Relaxed crystal structures

Sn3Si (Im-3m), relaxed in r2SCAN:
{"group": "Im-3m", "cell": {"a": 5.888}, "sites": [["Sn", "6b", 0, 0.5, 0.5], ["Si", "2a", 0, 0, 0]]}

Sn3Si (P-3), relaxed in r2SCAN:
{"group": "P-3", "cell": {"a": 7.889, "c": 36.902}, "sites": [["Si", "2c", 0, 0, 0.0323], ["Si", "6g", 0.5043, 0.0007, 0.0321], ["Si", "2d", "1/3", "2/3", 0.0498], ["Si", "6g", 0.332, 0.1562, 0.0534], ["Sn", "6g", 0.3311, 0.0367, 0.1217], ["Sn", "2c", 0, 0, 0.157], ["Sn", "2d", "1/3", "2/3", 0.1215], ["Sn", "2d", "2/3", "1/3", 0.1559], ["Sn", "2c", 0, 0, 0.2329], ["Sn", "2d", "1/3", "2/3", 0.2141], ["Sn", "2d", "2/3", "1/3", 0.232], ["Sn", "6g", 0.6461, -0.0198, 0.2534], ["Sn", "6g", 0.6621, -0.0044, 0.3304], ["Sn", "6g", 0.3333, 0.003, 0.3576], ["Sn", "6g", 0.3338, 0.0018, 0.4345], ["Sn", "2c", 0, 0, 0.4616], ["Sn", "2d", "1/3", "2/3", 0.4608], ["Sn", "2d", "2/3", "1/3", 0.4622]]}

Sn3Si (P-1), relaxed in r2SCAN:
{"group": "P-1", "cell": {"a": 6.698, "b": 6.285, "c": 59.751, "alpha": 88.5, "beta": 88.4, "gamma": 90.4}, "sites": [["Si", "2i", 0.1664, 0.0615, 0], ["Si", "2i", 0.1652, 0.4364, 0], ["Si", "2i", 0.3259, 0.9301, 0.0322], ["Si", "2i", 0.3257, 0.5531, 0.0319], ["Si", "2i", 0.6579, 0.0539, 0.0322], ["Si", "2i", 0.6583, 0.4309, 0.0319], ["Si", "2i", 0.1517, 0.0355, 0.065], ["Si", "2i", 0.1561, 0.4247, 0.0646], ["Si", "2i", 0.8156, 0.932, 0.065], ["Si", "2i", 0.8115, 0.543, 0.0646], ["Sn", "2i", 0.2377, 0.7207, 0.0949], ["Sn", "2i", 0.7156, 0.2321, 0.0949], ["Sn", "2i", 0.4694, 0.9688, 0.1243], ["Sn", "2i", 0.9696, 0.469, 0.1239], ["Sn", "2i", 0.2098, 0.2126, 0.152], ["Sn", "2i", 0.7154, 0.7115, 0.152], ["Sn", "2i", 0.9556, 0.9549, 0.1801], ["Sn", "2i", 0.4557, 0.455, 0.1797], ["Sn", "2i", 0.1988, 0.6968, 0.2076], ["Sn", "2i", 0.6985, 0.1994, 0.2076], ["Sn", "2i", 0.4417, 0.9411, 0.2355], ["Sn", "2i", 0.9416, 0.4411, 0.2357], ["Sn", "2i", 0.1847, 0.1836, 0.2633], ["Sn", "2i", 0.6846, 0.6847, 0.2633], ["Sn", "2i", 0.4276, 0.4272, 0.2912], ["Sn", "2i", 0.9276, 0.9272, 0.2913], ["Sn", "2i", 0.1706, 0.67, 0.319], ["Sn", "2i", 0.6706, 0.1705, 0.319], ["Sn", "2i", 0.4136, 0.9133, 0.3469], ["Sn", "2i", 0.9136, 0.4133, 0.347], ["Sn", "2i", 0.1566, 0.1562, 0.3747], ["Sn", "2i", 0.6566, 0.6565, 0.3747], ["Sn", "2i", 0.3995, 0.3994, 0.4026], ["Sn", "2i", 0.8995, 0.8994, 0.4026], ["Sn", "2i", 0.1426, 0.6424, 0.4303], ["Sn", "2i", 0.6426, 0.1425, 0.4303], ["Sn", "2i", 0.3855, 0.8854, 0.4583], ["Sn", "2i", 0.8855, 0.3855, 0.4583], ["Sn", "2i", 0.1285, 0.1285, 0.486], ["Sn", "2i", 0.6285, 0.6285, 0.486]]}

Sn3Si (P2221), relaxed in r2SCAN:
{"group": "P222_1", "cell": {"a": 58.905, "b": 6.548, "c": 6.452}, "sites": [["Si", "4e", -0.0016, 0.1673, 0.0649], ["Si", "4e", 0.0314, 0.3293, 0.9421], ["Si", "4e", 0.034, 0.3342, 0.5702], ["Si", "4e", 0.0643, 0.1707, 0.0822], ["Si", "4e", 0.0668, 0.1685, 0.4497], ["Sn", "2b", 0.0897, 0.5, 0], ["Sn", "4e", 0.106, 0.7378, 0.3324], ["Sn", "2a", 0.1276, 0, 0], ["Sn", "2b", 0.8586, 0.5, 0], ["Sn", "4e", 0.1622, 0.2382, 0.2137], ["Sn", "2b", 0.1923, 0.5, 0], ["Sn", "2a", 0.8114, 0, 0], ["Sn", "4e", 0.2186, 0.7498, 0.2639], ["Sn", "2a", 0.2457, 0, 0], ["Sn", "2b", 0.7521, 0.5, 0], ["Sn", "4e", 0.2749, 0.2483, 0.2437], ["Sn", "2b", 0.3034, 0.5, 0], ["Sn", "2a", 0.6973, 0, 0], ["Sn", "4e", 0.3312, 0.7499, 0.2527], ["Sn", "2a", 0.3591, 0, 0], ["Sn", "2b", 0.6404, 0.5, 0], ["Sn", "4e", 0.3875, 0.2497, 0.2488], ["Sn", "2b", 0.4157, 0.5, 0], ["Sn", "2a", 0.5845, 0, 0], ["Sn", "4e", 0.4437, 0.75, 0.2504], ["Sn", "2a", 0.4718, 0, 0], ["Sn", "2b", 0.5281, 0.5, 0], ["Sn", "2d", 0.5, 0.2499, 0.25]]}

Sn3Si (P-1), relaxed in r2SCAN:
{"group": "P-1", "cell": {"a": 6.743, "b": 6.492, "c": 57.231, "alpha": 88.38, "beta": 88.3, "gamma": 90.33}, "sites": [["Si", "2i", 0.1656, 0.0642, 0], ["Si", "2i", 0.1649, 0.4359, 0], ["Si", "2i", 0.3275, 0.9275, 0.0332], ["Si", "2i", 0.3292, 0.5584, 0.0328], ["Si", "2i", 0.6554, 0.0558, 0.0332], ["Si", "2i", 0.6541, 0.4251, 0.0329], ["Si", "2i", 0.1434, 0.0522, 0.0654], ["Si", "2i", 0.1431, 0.416, 0.0646], ["Si", "2i", 0.823, 0.9149, 0.0654], ["Si", "2i", 0.8242, 0.5516, 0.0646], ["Sn", "2i", 0.267, 0.951, 0.1068], ["Sn", "2i", 0.2665, 0.523, 0.1051], ["Sn", "2i", 0.6776, -0.0049, 0.1068], ["Sn", "2i", 0.681, 0.424, 0.1052], ["Sn", "2i", 0.1717, 0.2391, 0.1425], ["Sn", "2i", 0.7567, 0.6902, 0.1426], ["Sn", "2i", 0.4577, 0.4571, 0.1699], ["Sn", "2i", 0.9572, 0.9566, 0.1733], ["Sn", "2i", 0.2123, 0.698, 0.2003], ["Sn", "2i", 0.6892, 0.2025, 0.2003], ["Sn", "2i", 0.4433, 0.9428, 0.2298], ["Sn", "2i", 0.9437, 0.4433, 0.2281], ["Sn", "2i", 0.1831, 0.1879, 0.2574], ["Sn", "2i", 0.6896, 0.6841, 0.2574], ["Sn", "2i", 0.429, 0.4289, 0.2859], ["Sn", "2i", 0.929, 0.9288, 0.2862], ["Sn", "2i", 0.1731, 0.6722, 0.3145], ["Sn", "2i", 0.6705, 0.1712, 0.3145], ["Sn", "2i", 0.4145, 0.9145, 0.3433], ["Sn", "2i", 0.9145, 0.4145, 0.343], ["Sn", "2i", 0.1567, 0.1578, 0.3716], ["Sn", "2i", 0.6579, 0.657, 0.3716], ["Sn", "2i", 0.4001, 0.4001, 0.4002], ["Sn", "2i", 0.9001, 0.9001, 0.4002], ["Sn", "2i", 0.1431, 0.6431, 0.4286], ["Sn", "2i", 0.6427, 0.1429, 0.4286], ["Sn", "2i", 0.3858, 0.8858, 0.4573], ["Sn", "2i", 0.8857, 0.3857, 0.4572], ["Sn", "2i", 0.1285, 0.1287, 0.4857], ["Sn", "2i", 0.6287, 0.6285, 0.4857]]}

Sn3Si (P-1), relaxed in r2SCAN:
{"group": "P-1", "cell": {"a": 6.626, "b": 6.437, "c": 58.458, "alpha": 89.52, "beta": 88.02, "gamma": 90.07}, "sites": [["Si", "2i", 0.9111, 0.0638, 0.0163], ["Si", "2i", 0.9112, 0.4336, 0.0163], ["Si", "2i", 0.5813, 0.9337, 0.0161], ["Si", "2i", 0.5792, 0.5636, 0.0164], ["Si", "2i", 0.0697, 0.932, 0.0486], ["Si", "2i", 0.0696, 0.5647, 0.0486], ["Si", "2i", 0.3984, 0.0613, 0.0479], ["Si", "2i", 0.3997, 0.4291, 0.049], ["Si", "2i", 0.8944, 0.4464, 0.0817], ["Si", "2i", 0.5488, 0.5266, 0.0834], ["Sn", "2i", 0.9591, 0.0485, 0.0902], ["Sn", "2i", 0.5452, 0.9356, 0.0866], ["Sn", "2i", 0.0466, 0.5848, 0.1195], ["Sn", "2i", 0.3932, 0.2757, 0.1177], ["Sn", "2i", 0.2392, 0.9085, 0.1453], ["Sn", "2i", 0.7221, 0.4002, 0.1469], ["Sn", "2i", 0.9599, 0.1375, 0.1744], ["Sn", "2i", 0.4815, 0.662, 0.1754], ["Sn", "2i", 0.7164, 0.8947, 0.2052], ["Sn", "2i", 0.2111, 0.3959, 0.2014], ["Sn", "2i", 0.9625, 0.6373, 0.2317], ["Sn", "2i", 0.4514, 0.152, 0.2312], ["Sn", "2i", 0.1995, 0.8929, 0.2597], ["Sn", "2i", 0.6961, 0.3926, 0.2599], ["Sn", "2i", 0.9377, 0.1383, 0.2879], ["Sn", "2i", 0.4411, 0.6433, 0.2881], ["Sn", "2i", 0.6814, 0.8888, 0.3166], ["Sn", "2i", 0.1801, 0.3885, 0.316], ["Sn", "2i", 0.9233, 0.6353, 0.3446], ["Sn", "2i", 0.4212, 0.1379, 0.3445], ["Sn", "2i", 0.1639, 0.8844, 0.3728], ["Sn", "2i", 0.6632, 0.3844, 0.3728], ["Sn", "2i", 0.9047, 0.1319, 0.4011], ["Sn", "2i", 0.4054, 0.6328, 0.4011], ["Sn", "2i", 0.6466, 0.8802, 0.4294], ["Sn", "2i", 0.1462, 0.3802, 0.4293], ["Sn", "2i", 0.8881, 0.6279, 0.4576], ["Sn", "2i", 0.3877, 0.1284, 0.4576], ["Sn", "2i", 0.1294, 0.8761, 0.4859], ["Sn", "2i", 0.6291, 0.376, 0.4859]]}

Sn3Si (P-1), no spin, relaxed in r2SCAN:
{"group": "P-1", "cell": {"a": 6.637, "b": 6.503, "c": 57.623, "alpha": 90.47, "beta": 87.53, "gamma": 90.09}, "sites": [["Si", "2i", 0.1665, 0.0648, -0.0001], ["Si", "2i", 0.1658, 0.4353, 0.0004], ["Si", "2i", 0.3246, 0.9376, 0.0329], ["Si", "2i", 0.3228, 0.5695, 0.0333], ["Si", "2i", 0.655, 0.0668, 0.0334], ["Si", "2i", 0.6513, 0.4347, 0.0323], ["Si", "2i", 0.1378, 0.074, 0.065], ["Si", "2i", 0.136, 0.437, 0.0655], ["Si", "2i", 0.8116, 0.9373, 0.0662], ["Si", "2i", 0.8135, 0.5744, 0.064], ["Sn", "2i", 0.7204, -0.0043, 0.1109], ["Sn", "2i", 0.2921, 0.9887, 0.1048], ["Sn", "2i", 0.6496, 0.4227, 0.1021], ["Sn", "2i", 0.2411, 0.5552, 0.107], ["Sn", "2i", 0.8484, 0.5292, 0.144], ["Sn", "2i", 0.1585, 0.2015, 0.1463], ["Sn", "2i", 1.0007, 0.8538, 0.1726], ["Sn", "2i", 0.5023, 0.3524, 0.171], ["Sn", "2i", 0.2514, 0.6097, 0.2006], ["Sn", "2i", 0.72, 0.0897, 0.2005], ["Sn", "2i", 0.4725, 0.8527, 0.2313], ["Sn", "2i", 0.9748, 0.3517, 0.227], ["Sn", "2i", 0.208, 0.1137, 0.2576], ["Sn", "2i", 0.7233, 0.6005, 0.2575], ["Sn", "2i", 0.4549, 0.3593, 0.286], ["Sn", "2i", 0.955, 0.8584, 0.2862], ["Sn", "2i", 0.1969, 0.613, 0.3147], ["Sn", "2i", 0.6919, 0.1091, 0.3146], ["Sn", "2i", 0.4337, 0.8633, 0.3435], ["Sn", "2i", 0.9337, 0.3629, 0.3428], ["Sn", "2i", 0.1719, 0.1164, 0.3716], ["Sn", "2i", 0.6744, 0.6142, 0.3716], ["Sn", "2i", 0.4123, 0.3675, 0.4002], ["Sn", "2i", 0.9125, 0.8673, 0.4002], ["Sn", "2i", 0.1523, 0.6199, 0.4287], ["Sn", "2i", 0.6514, 0.1192, 0.4287], ["Sn", "2i", 0.3911, 0.8719, 0.4573], ["Sn", "2i", 0.8909, 0.3716, 0.4572], ["Sn", "2i", 0.1302, 0.1241, 0.4857], ["Sn", "2i", 0.6307, 0.6237, 0.4857]]}

Sn3Si (P-1), relaxed in r2SCAN:
{"group": "P-1", "cell": {"a": 6.636, "b": 6.504, "c": 57.626, "alpha": 90.49, "beta": 87.52, "gamma": 90.09}, "sites": [["Si", "2i", 0.1665, 0.0648, -0.0001], ["Si", "2i", 0.1658, 0.4353, 0.0004], ["Si", "2i", 0.3245, 0.9376, 0.0329], ["Si", "2i", 0.3228, 0.5696, 0.0333], ["Si", "2i", 0.655, 0.0668, 0.0334], ["Si", "2i", 0.6513, 0.4347, 0.0323], ["Si", "2i", 0.1377, 0.0742, 0.065], ["Si", "2i", 0.1361, 0.4372, 0.0655], ["Si", "2i", 0.8115, 0.9373, 0.0661], ["Si", "2i", 0.8134, 0.5746, 0.064], ["Sn", "2i", 0.7204, -0.0049, 0.1108], ["Sn", "2i", 0.2919, 0.9886, 0.1048], ["Sn", "2i", 0.6498, 0.4224, 0.1021], ["Sn", "2i", 0.2413, 0.5554, 0.107], ["Sn", "2i", 0.8492, 0.5285, 0.144], ["Sn", "2i", 0.1589, 0.2007, 0.1464], ["Sn", "2i", 0.001, 0.8533, 0.1726], ["Sn", "2i", 0.5027, 0.3521, 0.171], ["Sn", "2i", 0.2517, 0.6094, 0.2006], ["Sn", "2i", 0.7202, 0.0893, 0.2005], ["Sn", "2i", 0.4728, 0.8524, 0.2313], ["Sn", "2i", 0.9751, 0.3513, 0.227], ["Sn", "2i", 0.2081, 0.1134, 0.2576], ["Sn", "2i", 0.7235, 0.6001, 0.2575], ["Sn", "2i", 0.455, 0.3591, 0.286], ["Sn", "2i", 0.9551, 0.8582, 0.2862], ["Sn", "2i", 0.197, 0.6128, 0.3147], ["Sn", "2i", 0.6919, 0.1089, 0.3146], ["Sn", "2i", 0.4337, 0.8632, 0.3435], ["Sn", "2i", 0.9337, 0.3627, 0.3428], ["Sn", "2i", 0.1718, 0.1163, 0.3717], ["Sn", "2i", 0.6745, 0.6141, 0.3716], ["Sn", "2i", 0.4123, 0.3675, 0.4002], ["Sn", "2i", 0.9125, 0.8672, 0.4002], ["Sn", "2i", 0.1522, 0.6199, 0.4287], ["Sn", "2i", 0.6513, 0.1192, 0.4287], ["Sn", "2i", 0.3911, 0.8718, 0.4573], ["Sn", "2i", 0.8909, 0.3716, 0.4572], ["Sn", "2i", 0.1301, 0.1241, 0.4857], ["Sn", "2i", 0.6306, 0.6237, 0.4857]]}

Sn3Si (P21/c), relaxed in r2SCAN:
{"group": "P2_1/c", "cell": {"a": 33.731, "b": 8.003, "c": 7.513, "beta": 93.67}, "sites": [["Sn", "4e", 0.0343, 0.0834, 0.448], ["Sn", "4e", 0.0347, 0.0825, 0.0715], ["Sn", "4e", 0.103, 0.583, 0.0915], ["Sn", "4e", 0.1041, 0.5829, 0.4684], ["Sn", "4e", 0.1715, 0.084, 0.4872], ["Sn", "4e", 0.1737, 0.0818, 0.1113], ["Sn", "4e", 0.24, 0.5816, 0.1306], ["Sn", "4e", 0.2434, 0.583, 0.509], ["Sn", "4e", 0.3091, 0.0833, 0.5295], ["Sn", "4e", 0.3139, 0.08, 0.1514], ["Sn", "4e", 0.371, 0.609, 0.1973], ["Sn", "4e", 0.4403, 0.5045, 0.0371], ["Si", "4e", 0.3751, 0.5911, 0.5533], ["Si", "4e", 0.4384, 0.5144, 0.6821], ["Si", "4e", 0.4758, 0.2229, 0.1148], ["Si", "4e", 0.4834, 0.7322, 0.6258]]}
